Relaxed structures: MoSi2N4 on Mo0.75W0.25S2

In the stack, the two sheets are strained by up to about 3% to share a cell.

The stack (Mo22N52S24Si26W3), relaxed in r2SCAN+rVV10:
127
Lattice="10.715 0 0 -5.3575 9.2795 0 0 0 27.4073" pbc="T T F"
S 3.573 0.003 6.973
S 8.927 0 6.972
S 0.891 1.548 6.973
S 6.25 1.547 6.976
S 3.573 3.093 6.973
S 8.928 3.092 6.974
S 0.892 4.639 6.974
S 6.251 4.638 6.974
S -1.785 6.187 6.972
S 3.573 6.185 6.973
S -4.464 7.732 6.971
S 0.893 7.735 6.974
W 5.358 0.001 8.561
Mo 10.709 -0.001 8.555
Mo 8.037 1.542 8.561
Mo 2.679 1.552 8.558
W -0.002 3.095 8.559
Mo 5.353 3.093 8.562
Mo -2.675 4.644 8.559
Mo 2.68 4.635 8.558
Mo -0.003 6.187 8.559
W 5.359 6.184 8.558
Mo -2.675 7.731 8.556
Mo 2.681 7.734 8.558
S 3.571 0.005 10.143
S 0.886 1.547 10.141
S 6.249 1.546 10.149
S -1.787 3.094 10.147
S 3.568 3.095 10.147
S 0.892 4.64 10.147
S 6.255 4.64 10.146
S -1.782 6.189 10.144
S 3.573 6.181 10.144
S -4.463 7.734 10.138
S 0.893 7.732 10.147
S 3.571 9.273 10.143
N 9.379 0.648 13.499
N 1.55 1.358 13.501
N 4.432 2.072 13.493
N 7.315 2.787 13.492
N -0.513 3.5 13.494
N 2.371 4.216 13.492
N 5.253 4.93 13.495
N -2.578 5.64 13.496
N 0.309 6.355 13.491
N 3.194 7.074 13.496
N 6.079 7.784 13.505
N -1.751 8.494 13.498
N 1.134 9.212 13.492
Si 4.843 0.407 13.959
Si 7.728 1.122 13.959
Si -0.1 1.836 13.961
Si 2.785 2.55 13.96
Si 5.667 3.263 13.958
Si -2.163 3.975 13.959
Si 0.723 4.691 13.957
Si 3.606 5.406 13.959
Si 6.49 6.117 13.963
Si -1.339 6.83 13.959
Si 1.545 7.547 13.958
Si 4.431 8.261 13.964
Si -3.398 8.973 13.965
N 4.844 0.408 15.7
N 7.728 1.122 15.7
N -0.101 1.836 15.701
N 2.784 2.551 15.7
N 5.667 3.263 15.699
N -2.163 3.976 15.7
N 0.721 4.691 15.699
N 3.607 5.406 15.7
N 6.492 6.117 15.702
N -1.339 6.831 15.7
N 1.545 7.545 15.699
N 4.431 8.26 15.703
N -3.398 8.974 15.703
Mo 0.31 0.17 16.929
Mo 3.196 0.885 16.928
Mo 6.08 1.597 16.927
Mo 8.964 2.311 16.928
Mo 1.134 3.026 16.928
Mo 4.019 3.74 16.928
Mo 6.904 4.452 16.928
Mo -0.927 5.166 16.927
Mo 1.958 5.881 16.927
Mo 4.843 6.594 16.929
Mo -2.986 7.308 16.929
Mo -0.102 8.021 16.927
Mo 2.782 8.736 16.928
N 4.844 0.408 18.155
N 7.728 1.122 18.155
N -0.102 1.836 18.155
N 2.783 2.551 18.155
N 5.667 3.263 18.154
N -2.163 3.977 18.155
N 0.721 4.692 18.154
N 3.607 5.405 18.155
N 6.492 6.118 18.155
N -1.338 6.833 18.155
N 1.546 7.545 18.155
N 4.431 8.26 18.155
N -3.398 8.974 18.156
Si 4.843 0.408 19.895
Si 7.728 1.121 19.896
Si -0.102 1.835 19.895
Si 2.783 2.55 19.896
Si 5.668 3.263 19.896
Si -2.163 3.977 19.895
Si 0.722 4.691 19.895
Si 3.607 5.404 19.895
Si 6.492 6.118 19.895
Si -1.338 6.833 19.896
Si 1.546 7.546 19.896
Si 4.432 8.259 19.896
Si -3.398 8.974 19.896
N 9.377 0.645 20.362
N 1.546 1.36 20.363
N 4.431 2.074 20.363
N 7.316 2.787 20.362
N -0.514 3.501 20.362
N 2.37 4.215 20.363
N 5.256 4.929 20.362
N -2.574 5.642 20.363
N 0.31 6.357 20.363
N 3.195 7.07 20.363
N 6.08 7.784 20.363
N -1.75 8.498 20.363
N 1.134 9.211 20.363
